Relaxed structures from a DFT study of Pb at the Σ7 (321)[-111] symmetric tilt grain boundary in fcc Al

They can include metastable forms and reference structures, such as a clean host or a free molecule. Learned potentials proposed many of the starting structures, and made any amorphous part.

A periodic cell (207 Al and 1 Pb atoms), relaxed in r2SCAN with the first 28 atoms held:
208
Lattice="9.2253 -4.3147 0 9.2253 8.6294 0 0 0 28.6391" pbc="T T T"
Al 3.16 0 0.498
Al 10.078 0 0.498
Al 7.772 4.315 0.498
Al 14.691 4.314 0.498
Al 10.19 -2.713 0.655
Al 7.884 1.602 0.655
Al 14.803 1.602 0.655
Al 12.497 5.917 0.655
Al 7.652 -1.274 1.023
Al 5.346 3.041 1.023
Al 12.265 3.041 1.023
Al 9.959 7.356 1.023
Al 5.524 0.343 1.956
Al 12.442 0.342 1.956
Al 10.136 4.657 1.956
Al 17.055 4.657 1.956
Al 3.689 -1.026 26.801
Al 10.607 -1.027 26.801
Al 8.301 3.288 26.801
Al 15.22 3.288 26.801
Al 6.038 -2.318 27.451
Al 3.732 1.997 27.451
Al 10.65 1.996 27.451
Al 8.344 6.311 27.451
Al 5.859 0.366 27.942
Al 12.777 0.365 27.942
Al 10.471 4.68 27.942
Al 17.39 4.68 27.942
Al 5.513 -2.413 2.416
Al 3.207 1.901 2.415
Al 10.124 1.901 2.416
Al 7.819 6.212 2.42
Al 3.194 -0.972 2.979
Al 10.114 -0.972 2.98
Al 7.807 3.344 2.984
Al 14.727 3.341 2.979
Al 0.923 0.585 3.41
Al 7.841 0.587 3.411
Al 5.536 4.899 3.412
Al 12.455 4.901 3.406
Al 7.825 -2.145 3.992
Al 5.52 2.17 3.993
Al 12.439 2.172 3.986
Al 10.131 6.483 3.99
Al 5.518 -0.607 4.563
Al 12.439 -0.607 4.564
Al 10.129 3.707 4.565
Al 17.05 3.705 4.564
Al 3.211 0.92 5.063
Al 10.128 0.923 5.065
Al 7.823 5.235 5.073
Al 14.743 5.235 5.062
Al 10.127 -1.864 5.606
Al 7.821 2.454 5.617
Al 14.742 2.451 5.608
Al 12.433 6.763 5.604
Al 0.913 -0.309 6.129
Al 7.829 -0.303 6.131
Al 5.526 4.008 6.141
Al 12.444 4.008 6.124
Al 7.818 -3.083 6.67
Al 5.514 1.236 6.678
Al 12.432 1.235 6.666
Al 10.124 5.545 6.675
Al 5.516 -1.544 7.199
Al 3.211 2.771 7.197
Al 10.133 2.771 7.211
Al 7.83 7.087 7.208
Al 3.212 -0.008 7.731
Al 10.125 -0.004 7.738
Al 14.749 4.314 7.738
Al 7.826 4.31 7.76
Al 10.121 -2.789 8.264
Al 7.824 1.534 8.284
Al 14.75 1.541 8.268
Al 12.434 5.84 8.262
Al 7.824 -1.24 8.8
Al 5.524 3.073 8.835
Al 12.454 3.089 8.794
Al 10.144 7.393 8.808
Al 5.512 0.286 9.348
Al 12.439 0.309 9.316
Al 10.133 4.602 9.367
Al 17.05 4.613 9.358
Al 3.198 1.832 9.825
Al 5.521 -2.452 9.855
Al 10.143 1.856 9.87
Al 7.842 6.193 9.868
Al 3.233 -0.965 10.397
Al 10.1 -0.943 10.404
Al 14.783 3.393 10.424
Al 7.869 3.375 10.456
Al 0.876 0.59 10.935
Al 7.799 0.582 10.927
Al 5.567 4.933 10.901
Al 12.427 4.928 10.929
Al 12.439 2.25 11.426
Al 7.806 -2.157 11.472
Al 5.549 2.112 11.477
Al 10.147 6.475 11.468
Al 5.518 -0.586 12.206
Al 10.125 3.807 12.274
Al 17.05 3.771 12.256
Pb 12.386 -0.55 12.437
Al 3.18 0.844 12.422
Al 10.029 1.117 12.501
Al 7.852 5.345 12.48
Al 14.752 5.306 12.462
Al 7.74 2.309 13.125
Al 14.702 2.3 13.104
Al 12.435 6.61 13.134
Al 9.894 -2.208 13.238
Al 7.927 -0.377 13.623
Al 12.578 3.91 13.629
Al 5.764 3.966 13.722
Al 10.261 8.117 13.664
Al 10.561 -0.065 14.837
Al 3.71 0.037 14.843
Al 8.369 4.287 14.837
Al 15.222 4.291 14.826
Al 5.894 -1.606 14.973
Al 10.557 2.677 15.001
Al 8.187 6.995 15.007
Al 3.708 2.737 15.247
Al 10.773 5.583 15.341
Al 6.164 1.267 15.377
Al 8.396 -3.099 15.481
Al 13.049 1.271 15.464
Al 1.36 -0.355 16.311
Al 8.256 -0.368 16.301
Al 12.888 3.978 16.296
Al 6.013 3.983 16.353
Al 10.592 -1.918 16.791
Al 8.307 2.392 16.772
Al 15.212 2.418 16.791
Al 12.905 6.728 16.758
Al 10.623 0.945 17.326
Al 8.325 5.278 17.331
Al 15.222 5.279 17.322
Al 3.686 0.935 17.379
Al 5.962 -0.602 17.773
Al 12.9 -0.599 17.845
Al 10.585 3.712 17.767
Al 17.502 3.707 17.791
Al 10.606 6.449 18.348
Al 8.287 -2.181 18.36
Al 5.992 2.128 18.359
Al 12.906 2.14 18.353
Al 1.369 0.592 18.933
Al 8.294 0.59 18.918
Al 5.996 4.916 18.94
Al 12.904 4.911 18.915
Al 3.681 -0.946 19.441
Al 10.597 -0.936 19.437
Al 8.297 3.379 19.427
Al 15.21 3.383 19.43
Al 5.988 -2.467 19.97
Al 3.686 1.848 19.992
Al 10.604 1.85 19.968
Al 8.301 6.165 19.977
Al 5.983 0.289 20.498
Al 12.901 0.3 20.515
Al 10.596 4.606 20.495
Al 17.51 4.607 20.503
Al 8.298 -1.246 21.042
Al 5.997 3.068 21.044
Al 12.913 3.071 21.039
Al 10.607 7.381 21.041
Al 10.599 -2.79 21.574
Al 8.297 1.526 21.567
Al 15.215 1.53 21.575
Al 12.907 5.838 21.572
Al 3.684 -0.015 22.115
Al 10.603 -0.012 22.112
Al 8.299 4.301 22.11
Al 15.216 4.303 22.109
Al 5.993 -1.549 22.641
Al 3.686 2.766 22.648
Al 10.606 2.766 22.64
Al 8.3 7.082 22.643
Al 8.285 -3.09 23.181
Al 5.981 1.224 23.18
Al 12.898 1.227 23.182
Al 10.593 5.538 23.178
Al 1.388 -0.314 23.727
Al 8.306 -0.312 23.726
Al 6.001 4.002 23.726
Al 12.919 4 23.725
Al 10.604 -1.89 24.221
Al 8.299 2.424 24.219
Al 15.217 2.425 24.221
Al 12.911 6.737 24.221
Al 3.668 0.921 24.795
Al 10.586 0.921 24.793
Al 8.282 5.236 24.793
Al 15.2 5.235 24.792
Al 6.015 -0.602 25.285
Al 12.935 -0.6 25.288
Al 10.628 3.712 25.285
Al 17.548 3.713 25.286
Al 8.302 -2.167 25.838
Al 5.996 2.147 25.838
Al 12.914 2.148 25.84
Al 10.608 6.461 25.838
Al 1.397 0.541 26.582
Al 8.315 0.541 26.583
Al 6.009 4.856 26.582
Al 12.928 4.856 26.583

A periodic cell (207 Al and 1 Pb atoms), relaxed in r2SCAN with the first 28 atoms held:
208
Lattice="9.2253 -4.3147 0 9.2253 8.6294 0 0 0 28.6391" pbc="T T T"
Al 3.16 0 0.498
Al 10.078 0 0.498
Al 7.772 4.315 0.498
Al 14.691 4.314 0.498
Al 10.19 -2.713 0.655
Al 7.884 1.602 0.655
Al 14.803 1.602 0.655
Al 12.497 5.917 0.655
Al 7.652 -1.274 1.023
Al 5.346 3.041 1.023
Al 12.265 3.041 1.023
Al 9.959 7.356 1.023
Al 5.524 0.343 1.956
Al 12.442 0.342 1.956
Al 10.136 4.657 1.956
Al 17.055 4.657 1.956
Al 3.689 -1.026 26.801
Al 10.607 -1.027 26.801
Al 8.301 3.288 26.801
Al 15.22 3.288 26.801
Al 6.038 -2.318 27.451
Al 3.732 1.997 27.451
Al 10.65 1.996 27.451
Al 8.344 6.311 27.451
Al 5.859 0.366 27.942
Al 12.777 0.365 27.942
Al 10.471 4.68 27.942
Al 17.39 4.68 27.942
Al 5.514 -2.412 2.411
Al 3.207 1.903 2.414
Al 10.129 1.903 2.414
Al 7.821 6.218 2.411
Al 3.199 -0.968 2.978
Al 10.119 -0.969 2.981
Al 7.812 3.348 2.975
Al 14.73 3.346 2.978
Al 0.927 0.589 3.405
Al 7.848 0.59 3.401
Al 5.539 4.905 3.406
Al 12.459 4.905 3.403
Al 7.832 -2.139 3.983
Al 5.524 2.179 3.982
Al 12.444 2.174 3.987
Al 10.139 6.492 3.985
Al 5.524 -0.602 4.555
Al 12.444 -0.601 4.563
Al 10.139 3.714 4.557
Al 17.057 3.713 4.558
Al 3.216 0.931 5.058
Al 10.14 0.929 5.063
Al 7.831 5.247 5.052
Al 14.751 5.243 5.058
Al 10.137 -1.854 5.61
Al 7.832 2.465 5.593
Al 14.75 2.457 5.605
Al 12.443 6.776 5.604
Al 0.921 -0.294 6.126
Al 7.844 -0.296 6.115
Al 5.534 4.019 6.126
Al 12.456 4.017 6.123
Al 7.833 -3.073 6.662
Al 5.521 1.248 6.651
Al 12.446 1.242 6.671
Al 10.138 5.561 6.662
Al 5.532 -1.532 7.19
Al 3.222 2.784 7.208
Al 10.153 2.787 7.197
Al 7.838 7.097 7.194
Al 3.218 0.012 7.728
Al 10.147 0.009 7.748
Al 7.841 4.335 7.715
Al 14.76 4.315 7.729
Al 7.842 1.553 8.229
Al 10.143 -2.767 8.284
Al 14.759 1.542 8.272
Al 12.45 5.855 8.257
Al 7.848 -1.228 8.777
Al 5.538 3.086 8.8
Al 12.474 3.09 8.803
Al 10.143 7.403 8.799
Al 5.521 0.317 9.303
Al 10.159 4.637 9.342
Al 17.067 4.615 9.338
Al 12.452 0.307 9.358
Al 5.53 -2.452 9.82
Al 10.167 1.897 9.847
Al 3.225 1.886 9.872
Al 7.846 6.206 9.858
Al 7.868 3.434 10.341
Al 3.201 -0.923 10.377
Al 14.797 3.395 10.428
Al 10.168 -0.912 10.455
Al 7.845 0.642 10.815
Al 0.906 0.603 10.944
Al 5.532 4.903 10.922
Al 12.467 4.925 10.918
Al 7.847 -2.179 11.396
Al 5.549 2.152 11.47
Al 12.486 2.167 11.458
Al 10.155 6.494 11.471
Al 5.415 -0.609 11.963
Al 12.46 -0.563 12.228
Al 10.208 3.804 12.166
Al 17.054 3.774 12.236
Al 3.251 1.001 12.475
Al 10.224 1.058 12.461
Al 7.882 5.346 12.459
Al 14.778 5.332 12.471
Al 7.904 2.518 12.898
Al 10.135 -2.01 13.145
Al 14.732 2.298 13.084
Al 12.425 6.633 13.097
Al 1.036 -0.386 13.634
Al 5.695 3.931 13.606
Al 12.592 3.923 13.618
Pb 7.742 -0.274 13.708
Al 10.773 -0.001 14.828
Al 15.262 4.248 14.821
Al 8.316 4.276 14.844
Al 3.615 -0.026 14.871
Al 3.685 2.683 14.981
Al 10.529 2.696 14.972
Al 8.244 6.984 14.987
Al 5.691 -1.739 15.078
Al 13.129 1.289 15.324
Al 10.77 5.56 15.312
Al 8.407 -3.112 15.507
Al 5.969 1.185 15.758
Al 1.326 -0.394 16.317
Al 5.97 3.943 16.292
Al 12.887 3.957 16.288
Al 8.324 -0.374 16.439
Al 10.61 -1.934 16.741
Al 8.282 2.386 16.789
Al 15.214 2.389 16.786
Al 12.836 6.697 16.845
Al 10.615 0.957 17.324
Al 15.206 5.234 17.344
Al 8.299 5.255 17.335
Al 3.659 0.928 17.382
Al 5.958 -0.662 17.848
Al 12.876 -0.613 17.76
Al 10.574 3.703 17.761
Al 17.484 3.683 17.802
Al 12.902 2.121 18.344
Al 8.288 -2.22 18.396
Al 5.971 2.132 18.411
Al 10.568 6.428 18.383
Al 1.354 0.578 18.936
Al 5.976 4.89 18.921
Al 12.888 4.879 18.934
Al 8.286 0.589 18.972
Al 10.591 -0.949 19.421
Al 8.29 3.367 19.437
Al 15.2 3.358 19.444
Al 3.663 -0.954 19.464
Al 5.978 -2.496 19.995
Al 3.669 1.843 19.99
Al 10.599 1.839 19.972
Al 8.278 6.141 19.988
Al 5.971 0.278 20.522
Al 12.891 0.28 20.495
Al 10.584 4.588 20.505
Al 17.502 4.584 20.517
Al 12.904 3.051 21.045
Al 8.293 -1.263 21.057
Al 5.987 3.062 21.057
Al 10.594 7.367 21.054
Al 10.591 -2.8 21.577
Al 8.29 1.52 21.589
Al 15.204 1.512 21.576
Al 12.896 5.824 21.582
Al 3.675 -0.023 22.121
Al 10.599 -0.024 22.109
Al 8.292 4.291 22.119
Al 15.208 4.287 22.121
Al 3.678 2.758 22.648
Al 10.601 2.755 22.646
Al 5.984 -1.561 22.653
Al 8.291 7.067 22.652
Al 8.281 -3.1 23.188
Al 5.973 1.217 23.19
Al 12.893 1.216 23.182
Al 10.586 5.529 23.186
Al 1.383 -0.32 23.733
Al 8.303 -0.321 23.733
Al 5.996 3.995 23.733
Al 12.914 3.992 23.732
Al 10.6 -1.897 24.224
Al 8.295 2.416 24.229
Al 15.212 2.414 24.226
Al 12.905 6.73 24.227
Al 3.664 0.917 24.798
Al 10.585 0.916 24.795
Al 8.279 5.23 24.797
Al 15.197 5.23 24.799
Al 6.013 -0.605 25.291
Al 12.932 -0.605 25.288
Al 10.627 3.708 25.29
Al 17.545 3.707 25.291
Al 8.3 -2.171 25.842
Al 5.994 2.145 25.843
Al 12.913 2.144 25.842
Al 10.605 6.458 25.842
Al 1.395 0.539 26.587
Al 8.314 0.539 26.585
Al 6.008 4.852 26.587
Al 12.927 4.852 26.588

A periodic cell (207 Al and 1 Pb atoms), relaxed in r2SCAN with the first 28 atoms held:
208
Lattice="9.2253 -4.3147 0 9.2253 8.6294 0 0 0 28.6391" pbc="T T T"
Al 3.16 0 0.498
Al 10.078 0 0.498
Al 7.772 4.315 0.498
Al 14.691 4.314 0.498
Al 10.19 -2.713 0.655
Al 7.884 1.602 0.655
Al 14.803 1.602 0.655
Al 12.497 5.917 0.655
Al 7.652 -1.274 1.023
Al 5.346 3.041 1.023
Al 12.265 3.041 1.023
Al 9.959 7.356 1.023
Al 5.524 0.343 1.956
Al 12.442 0.342 1.956
Al 10.136 4.657 1.956
Al 17.055 4.657 1.956
Al 3.689 -1.026 26.801
Al 10.607 -1.027 26.801
Al 8.301 3.288 26.801
Al 15.22 3.288 26.801
Al 6.038 -2.318 27.451
Al 3.732 1.997 27.451
Al 10.65 1.996 27.451
Al 8.344 6.311 27.451
Al 5.859 0.366 27.942
Al 12.777 0.365 27.942
Al 10.471 4.68 27.942
Al 17.39 4.68 27.942
Al 5.518 -2.415 2.416
Al 3.21 1.902 2.417
Al 10.135 1.901 2.421
Al 7.825 6.218 2.413
Al 3.207 -0.97 2.982
Al 10.128 -0.966 2.984
Al 7.821 3.346 2.978
Al 14.737 3.344 2.981
Al 0.933 0.59 3.406
Al 7.854 0.591 3.41
Al 5.547 4.905 3.404
Al 12.465 4.9 3.405
Al 7.841 -2.139 3.985
Al 5.534 2.179 3.984
Al 12.456 2.171 3.997
Al 10.148 6.489 3.985
Al 5.535 -0.603 4.557
Al 12.453 -0.599 4.563
Al 10.153 3.71 4.567
Al 17.067 3.712 4.56
Al 3.228 0.927 5.065
Al 10.152 0.929 5.079
Al 7.848 5.245 5.053
Al 14.764 5.24 5.062
Al 10.147 -1.849 5.614
Al 7.849 2.46 5.609
Al 14.764 2.458 5.615
Al 12.456 6.767 5.609
Al 0.933 -0.298 6.12
Al 7.856 -0.296 6.128
Al 5.555 4.022 6.125
Al 12.476 4.018 6.137
Al 5.536 1.244 6.649
Al 7.844 -3.066 6.665
Al 12.465 1.241 6.687
Al 10.163 5.564 6.666
Al 5.549 -1.545 7.187
Al 3.24 2.784 7.194
Al 10.176 2.791 7.212
Al 7.858 7.093 7.192
Al 3.229 -0.006 7.726
Al 7.869 4.34 7.723
Al 10.167 0.023 7.776
Al 14.782 4.328 7.755
Al 10.144 -2.775 8.261
Al 14.789 1.546 8.29
Al 7.869 1.555 8.255
Al 12.485 5.86 8.293
Al 7.869 -1.22 8.802
Al 5.575 3.094 8.777
Al 12.509 3.092 8.812
Al 10.189 7.392 8.802
Al 5.507 0.294 9.283
Al 10.192 4.643 9.349
Al 17.094 4.602 9.308
Al 12.511 0.286 9.38
Al 3.202 1.835 9.802
Al 5.565 -2.419 9.876
Al 10.247 1.929 9.887
Al 7.874 6.223 9.863
Al 10.271 -0.935 10.447
Al 7.903 3.49 10.371
Al 3.279 -0.951 10.484
Al 14.837 3.408 10.458
Al 0.929 0.549 10.924
Al 5.597 4.912 10.972
Al 12.464 4.885 10.967
Pb 7.787 0.706 11.324
Al 7.919 -2.298 11.402
Al 5.364 2.2 11.35
Al 12.62 2.15 11.46
Al 10.159 6.472 11.479
Al 17.003 3.687 12.286
Al 10.172 3.783 12.279
Al 5.312 -0.569 12.48
Al 12.629 -0.462 12.453
Al 3.195 1.075 12.461
Al 10.426 1.084 12.516
Al 7.873 5.295 12.466
Al 14.796 5.377 12.479
Al 10.174 -1.977 13.051
Al 12.317 6.47 13.215
Al 14.679 1.828 13.479
Al 1.012 -0.388 13.62
Al 6.023 3.361 13.63
Al 12.686 3.773 13.617
Al 7.824 -1.042 13.768
Al 8.23 1.607 14.198
Al 3.573 -0.031 14.816
Al 8.371 4.243 14.787
Al 15.23 4.201 14.759
Al 10.522 -0.056 14.851
Al 3.602 2.713 15.027
Al 8.22 6.969 14.991
Al 5.689 -1.707 15.103
Al 10.606 2.724 15.067
Al 10.714 5.551 15.423
Al 8.34 -3.122 15.555
Al 5.927 1.185 15.635
Al 12.905 1.204 15.559
Al 5.94 3.98 16.249
Al 1.287 -0.368 16.303
Al 8.202 -0.342 16.323
Al 12.886 3.979 16.296
Al 15.178 2.374 16.746
Al 10.553 -1.927 16.784
Al 8.254 2.421 16.844
Al 12.813 6.72 16.825
Al 3.626 0.93 17.344
Al 8.276 5.242 17.303
Al 15.187 5.227 17.311
Al 10.568 0.931 17.352
Al 5.917 -0.645 17.823
Al 12.857 -0.631 17.79
Al 10.558 3.699 17.784
Al 17.452 3.666 17.796
Al 12.874 2.124 18.35
Al 8.249 -2.199 18.365
Al 5.938 2.134 18.357
Al 10.542 6.428 18.365
Al 1.328 0.578 18.93
Al 8.249 0.581 18.937
Al 5.953 4.892 18.904
Al 12.871 4.892 18.928
Al 10.562 -0.95 19.436
Al 15.178 3.358 19.424
Al 3.636 -0.949 19.451
Al 8.261 3.378 19.452
Al 5.954 -2.49 19.972
Al 3.645 1.834 19.978
Al 10.573 1.837 19.977
Al 8.259 6.145 19.974
Al 5.949 0.283 20.502
Al 12.872 0.282 20.495
Al 10.566 4.596 20.502
Al 17.479 4.594 20.5
Al 8.269 -1.259 21.048
Al 5.962 3.06 21.044
Al 12.885 3.054 21.045
Al 10.572 7.369 21.046
Al 10.571 -2.799 21.575
Al 8.268 1.516 21.577
Al 15.186 1.515 21.567
Al 12.879 5.829 21.576
Al 3.659 -0.023 22.117
Al 10.58 -0.023 22.11
Al 8.274 4.293 22.115
Al 15.193 4.29 22.109
Al 5.97 -1.558 22.642
Al 3.662 2.76 22.642
Al 10.584 2.757 22.644
Al 8.276 7.073 22.642
Al 8.266 -3.098 23.182
Al 5.959 1.218 23.181
Al 12.878 1.217 23.178
Al 10.573 5.533 23.181
Al 1.37 -0.318 23.725
Al 8.29 -0.318 23.726
Al 5.983 3.996 23.724
Al 12.904 3.994 23.725
Al 10.589 -1.895 24.222
Al 8.284 2.418 24.223
Al 15.202 2.419 24.219
Al 12.896 6.732 24.223
Al 3.657 0.917 24.796
Al 10.576 0.917 24.793
Al 8.268 5.233 24.793
Al 15.188 5.231 24.792
Al 6.006 -0.604 25.284
Al 12.925 -0.605 25.285
Al 10.619 3.709 25.284
Al 17.537 3.71 25.284
Al 8.295 -2.17 25.838
Al 5.989 2.145 25.837
Al 12.909 2.144 25.837
Al 10.602 6.458 25.838
Al 1.392 0.54 26.582
Al 8.311 0.54 26.584
Al 6.006 4.856 26.582
Al 12.927 4.854 26.583

A slab (208 Al and 1 Pb atoms), relaxed in r2SCAN with the first 28 atoms held:
209
Lattice="9.2253 -4.3147 0 9.2253 8.6294 0 0 0 40.41" pbc="T T F"
Al 3.699 -1.027 18.576
Al 10.617 -1.028 18.576
Al 8.311 3.287 18.576
Al 15.23 3.287 18.576
Al 6.041 -2.307 19.231
Al 3.735 2.008 19.231
Al 10.653 2.007 19.231
Al 8.347 6.322 19.231
Al 5.866 0.366 19.706
Al 12.784 0.365 19.706
Al 10.478 4.68 19.706
Al 17.397 4.68 19.706
Al 3.16 0.007 20.897
Al 10.079 0.006 20.897
Al 7.773 4.321 20.897
Al 14.691 4.321 20.897
Al 10.193 -2.699 21.047
Al 7.887 1.616 21.047
Al 14.806 1.616 21.047
Al 12.5 5.931 21.047
Al 7.665 -1.25 21.427
Al 5.358 3.065 21.427
Al 12.277 3.064 21.427
Al 9.971 7.379 21.427
Al 5.53 0.361 22.353
Al 12.448 0.361 22.353
Al 10.142 4.676 22.353
Al 17.061 4.675 22.353
Al 3.753 0.063 6.522
Al 10.672 0.062 6.525
Al 8.365 4.378 6.528
Al 15.284 4.377 6.522
Al 5.968 -1.533 6.972
Al 3.662 2.782 6.97
Al 10.58 2.782 6.975
Al 8.274 7.098 6.973
Al 8.314 -3.064 7.521
Al 6.008 1.251 7.523
Al 12.927 1.251 7.522
Al 10.621 5.566 7.522
Al 1.376 -0.307 7.89
Al 8.295 -0.307 7.891
Al 5.987 4.008 7.891
Al 12.908 4.008 7.889
Al 10.598 -1.878 8.52
Al 8.29 2.437 8.523
Al 15.209 2.438 8.522
Al 12.903 6.752 8.521
Al 3.69 0.906 9.125
Al 10.609 0.906 9.126
Al 8.302 5.222 9.128
Al 15.221 5.221 9.125
Al 6.012 -0.64 9.645
Al 12.931 -0.641 9.644
Al 10.625 3.675 9.646
Al 17.544 3.675 9.645
Al 8.316 -2.168 10.157
Al 6.009 2.147 10.158
Al 12.928 2.148 10.159
Al 10.623 6.462 10.158
Al 1.389 0.577 10.658
Al 8.308 0.576 10.659
Al 6.001 4.892 10.659
Al 12.92 4.892 10.658
Al 3.712 -0.958 11.2
Al 10.632 -0.958 11.199
Al 8.325 3.357 11.201
Al 15.244 3.357 11.2
Al 6.013 -2.487 11.764
Al 3.707 1.828 11.764
Al 10.626 1.827 11.764
Al 8.319 6.143 11.764
Al 6.015 0.296 12.296
Al 12.934 0.296 12.296
Al 10.628 4.611 12.297
Al 17.547 4.611 12.296
Al 8.321 -1.247 12.823
Al 6.015 3.068 12.823
Al 12.934 3.068 12.823
Al 10.628 7.382 12.822
Al 10.622 -2.796 13.339
Al 8.317 1.518 13.339
Al 15.235 1.518 13.339
Al 12.929 5.833 13.338
Al 3.7 -0.022 13.886
Al 10.619 -0.022 13.887
Al 8.313 4.292 13.886
Al 15.232 4.292 13.887
Al 6.008 -1.553 14.426
Al 3.701 2.761 14.426
Al 10.62 2.761 14.425
Al 8.315 7.076 14.425
Al 8.299 -3.092 14.96
Al 5.993 1.224 14.96
Al 12.912 1.223 14.958
Al 10.605 5.537 14.959
Al 1.397 -0.317 15.501
Al 8.317 -0.317 15.502
Al 6.01 3.998 15.503
Al 12.929 3.997 15.501
Al 10.611 -1.895 15.998
Al 8.306 2.42 15.998
Al 15.225 2.42 15.997
Al 12.917 6.734 15.997
Al 3.677 0.921 16.573
Al 10.597 0.921 16.572
Al 8.291 5.236 16.572
Al 15.209 5.235 16.571
Al 6.022 -0.602 17.061
Al 12.941 -0.602 17.061
Al 10.635 3.713 17.06
Al 17.554 3.714 17.061
Al 8.306 -2.164 17.615
Al 6 2.152 17.616
Al 12.918 2.151 17.615
Al 10.612 6.466 17.616
Al 1.404 0.542 18.348
Al 8.322 0.542 18.347
Al 6.016 4.856 18.346
Al 12.936 4.856 18.348
Al 5.524 -2.398 22.8
Al 3.217 1.914 22.799
Al 10.139 1.917 22.803
Al 7.832 6.23 22.801
Al 3.207 -0.96 23.374
Al 10.126 -0.959 23.375
Al 7.823 3.354 23.374
Al 14.736 3.353 23.373
Al 0.939 0.595 23.798
Al 7.857 0.596 23.795
Al 5.55 4.91 23.796
Al 12.468 4.909 23.8
Al 7.839 -2.135 24.384
Al 5.534 2.177 24.382
Al 12.45 2.179 24.388
Al 10.145 6.49 24.387
Al 12.456 -0.602 24.95
Al 5.536 -0.602 24.955
Al 10.145 3.712 24.962
Al 17.066 3.713 24.952
Al 3.233 0.931 25.451
Al 10.147 0.929 25.455
Al 7.842 5.245 25.457
Al 14.763 5.245 25.451
Al 10.153 -1.859 25.995
Al 7.844 2.455 26.003
Al 14.766 2.457 25.998
Al 12.462 6.767 25.997
Al 0.941 -0.304 26.524
Al 7.862 -0.304 26.52
Al 5.552 4.009 26.524
Al 12.471 4.011 26.528
Al 7.854 -3.081 27.06
Al 5.547 1.233 27.064
Al 12.461 1.233 27.06
Al 10.157 5.55 27.072
Al 5.562 -1.539 27.603
Al 3.251 2.775 27.594
Al 10.162 2.771 27.613
Al 7.865 7.088 27.601
Al 3.258 -0.003 28.118
Al 10.177 -0.002 28.132
Al 7.867 4.314 28.137
Al 14.794 4.32 28.119
Al 10.17 -2.782 28.649
Al 14.785 1.53 28.65
Al 7.867 1.532 28.661
Al 12.482 5.848 28.657
Al 7.879 -1.25 29.207
Al 5.566 3.059 29.216
Al 12.485 3.07 29.204
Al 10.185 7.376 29.217
Al 17.093 4.605 29.749
Al 5.561 0.277 29.759
Al 12.474 0.284 29.76
Al 10.168 4.594 29.774
Al 3.256 1.829 30.239
Al 5.56 -2.474 30.27
Al 10.182 1.844 30.293
Al 7.872 6.171 30.265
Al 3.267 -0.945 30.769
Al 10.184 -0.933 30.79
Al 7.869 3.372 30.793
Al 14.797 3.378 30.761
Al 0.951 0.616 31.288
Al 7.865 0.599 31.296
Al 5.564 4.922 31.281
Al 12.48 4.915 31.306
Al 7.848 -2.18 31.894
Al 5.543 2.116 31.905
Al 12.484 2.148 31.878
Al 10.168 6.456 31.901
Al 12.475 -0.656 32.456
Al 5.547 -0.619 32.529
Al 10.164 3.714 32.528
Al 17.117 3.729 32.509
Al 3.265 0.933 32.886
Al 10.184 0.949 32.946
Al 14.79 5.249 32.909
Al 7.889 5.273 32.902
Al 10.143 -1.847 33.45
Al 14.831 2.513 33.402
Al 7.854 2.458 33.461
Al 12.451 6.799 33.461
Al 7.925 -0.261 33.895
Al 1.019 -0.24 33.902
Al 5.662 4.054 33.867
Al 12.54 4.089 33.928
Pb 12.536 1.219 34.935
